Relaxed surfaces of Ta2BS (P63/mmc)

Miller indices refer to the conventional cell with roughly a = 3.4 Å, c = 11.6 Å. A slab's termination, or an adsorbate's site, needn't be the most stable one. Unless it was free, the lattice is the bulk crystal's, which may come from another functional.

A (0001) slab with NH added as an adsorbate (B8HNS8Ta16), relaxed in RPBE with the first 18 atoms held:
34
Lattice="3.3846 5.8623 0 -3.3846 5.8623 0 0 0 26.5109" pbc="T T F"
S -1.692 6.788 6.286
S 1.692 6.788 6.286
Ta 0 1.908 7.9
Ta 0 7.77 7.9
Ta -1.692 4.942 7.97
Ta 1.692 4.942 7.97
B 0 0.009 9.096
B -1.692 2.943 9.078
B 1.692 2.943 9.078
B 0 5.871 9.096
Ta 0 3.896 10.271
Ta -1.692 6.861 10.299
Ta 1.692 6.861 10.299
Ta 0 9.758 10.271
S 0 1.965 11.988
S -1.692 4.897 12.022
S 1.692 4.897 12.022
S 0 7.828 11.988
Ta 0.022 3.925 13.735
Ta 1.692 6.839 13.72
Ta -0.022 9.788 13.735
Ta -1.692 6.858 13.771
B -1.692 2.952 14.903
B -3.378 5.872 14.917
B -0.007 5.871 14.917
B 1.692 2.947 14.956
Ta -0.097 1.968 16.106
Ta -1.692 4.835 16.104
Ta 0.096 7.83 16.107
Ta 1.692 4.955 16.166
N 1.693 6.886 17.248
S -0.013 3.906 17.742
S 0.013 9.768 17.742
H 1.691 6.961 18.269

A (0001) slab with NH2 added as an adsorbate (B8H2NS8Ta16), relaxed in RPBE with the first 18 atoms held:
35
Lattice="3.3846 5.8623 0 -3.3846 5.8623 0 0 0 26.5109" pbc="T T F"
S -1.692 6.788 6.286
S 1.692 6.788 6.286
Ta 0 1.908 7.9
Ta 0 7.77 7.9
Ta -1.692 4.942 7.97
Ta 1.692 4.942 7.97
B 0 0.009 9.096
B -1.692 2.943 9.078
B 1.692 2.943 9.078
B 0 5.871 9.096
Ta 0 3.896 10.271
Ta -1.692 6.861 10.299
Ta 1.692 6.861 10.299
Ta 0 9.758 10.271
S 0 1.965 11.988
S -1.692 4.897 12.022
S 1.692 4.897 12.022
S 0 7.828 11.988
Ta 0.006 3.922 13.724
Ta -1.693 6.841 13.735
Ta -0.006 9.784 13.724
Ta 1.693 6.867 13.772
B 0.003 0.016 14.929
B -1.692 2.932 14.912
B 1.692 2.949 14.924
B -0.003 5.879 14.928
Ta 0.062 1.994 16.09
Ta -1.692 4.808 16.062
Ta 1.692 4.857 16.094
Ta -0.062 7.856 16.09
N -1.694 7.139 17.531
S -0.015 3.948 17.727
S 0.015 9.81 17.727
H -1.696 6.247 18.049
H -1.691 7.819 18.299

A (0001) slab with NH2 added as an adsorbate (B8H2NS8Ta16), relaxed in RPBE with the first 18 atoms held:
35
Lattice="3.3846 5.8623 0 -3.3846 5.8623 0 0 0 26.5109" pbc="T T F"
S -1.692 6.788 6.286
S 1.692 6.788 6.286
Ta 0 1.908 7.9
Ta 0 7.77 7.9
Ta -1.692 4.942 7.97
Ta 1.692 4.942 7.97
B 0 0.009 9.096
B -1.692 2.943 9.078
B 1.692 2.943 9.078
B 0 5.871 9.096
Ta 0 3.896 10.271
Ta -1.692 6.861 10.299
Ta 1.692 6.861 10.299
Ta 0 9.758 10.271
S 0 1.965 11.988
S -1.692 4.897 12.022
S 1.692 4.897 12.022
S 0 7.828 11.988
Ta 0.014 3.926 13.734
Ta 1.692 6.833 13.727
Ta -0.014 9.789 13.734
Ta -1.692 6.841 13.77
B -0.002 0.014 14.933
B 1.692 2.932 14.918
B -1.692 2.953 14.907
B 0.002 5.876 14.933
Ta -0.046 2.015 16.05
Ta 0.046 7.877 16.05
Ta -1.692 4.845 16.104
Ta 1.692 4.884 16.146
N 1.692 6.698 17.483
S -0.01 3.874 17.735
S 0.01 9.737 17.735
H 0.902 6.771 18.145
H 2.482 6.771 18.145

A (0001) slab with NH2 added as an adsorbate (B8H2NS8Ta16), relaxed in RPBE with the first 18 atoms held:
35
Lattice="3.3846 5.8623 0 -3.3846 5.8623 0 0 0 26.5109" pbc="T T F"
S -1.692 6.788 6.286
S 1.692 6.788 6.286
Ta 0 1.908 7.9
Ta 0 7.77 7.9
Ta -1.692 4.942 7.97
Ta 1.692 4.942 7.97
B 0 0.009 9.096
B -1.692 2.943 9.078
B 1.692 2.943 9.078
B 0 5.871 9.096
Ta 0 3.896 10.271
Ta -1.692 6.861 10.299
Ta 1.692 6.861 10.299
Ta 0 9.758 10.271
S 0 1.965 11.988
S -1.692 4.897 12.022
S 1.692 4.897 12.022
S 0 7.828 11.988
Ta 0 3.904 13.741
Ta -1.707 6.851 13.736
Ta 1.708 6.851 13.736
Ta 0 9.804 13.724
B 0 5.878 14.816
B -1.692 2.94 14.945
B 1.693 2.941 14.946
B 0.001 0.026 14.952
Ta -0.001 1.957 16.098
Ta -1.698 4.897 16.072
Ta 1.699 4.898 16.072
Ta 0 7.835 16.075
S 0 9.794 17.733
S -0.001 5.847 17.752
N -0.01 1.964 18.106
H -0.005 1.14 18.708
H -0.025 2.797 18.697
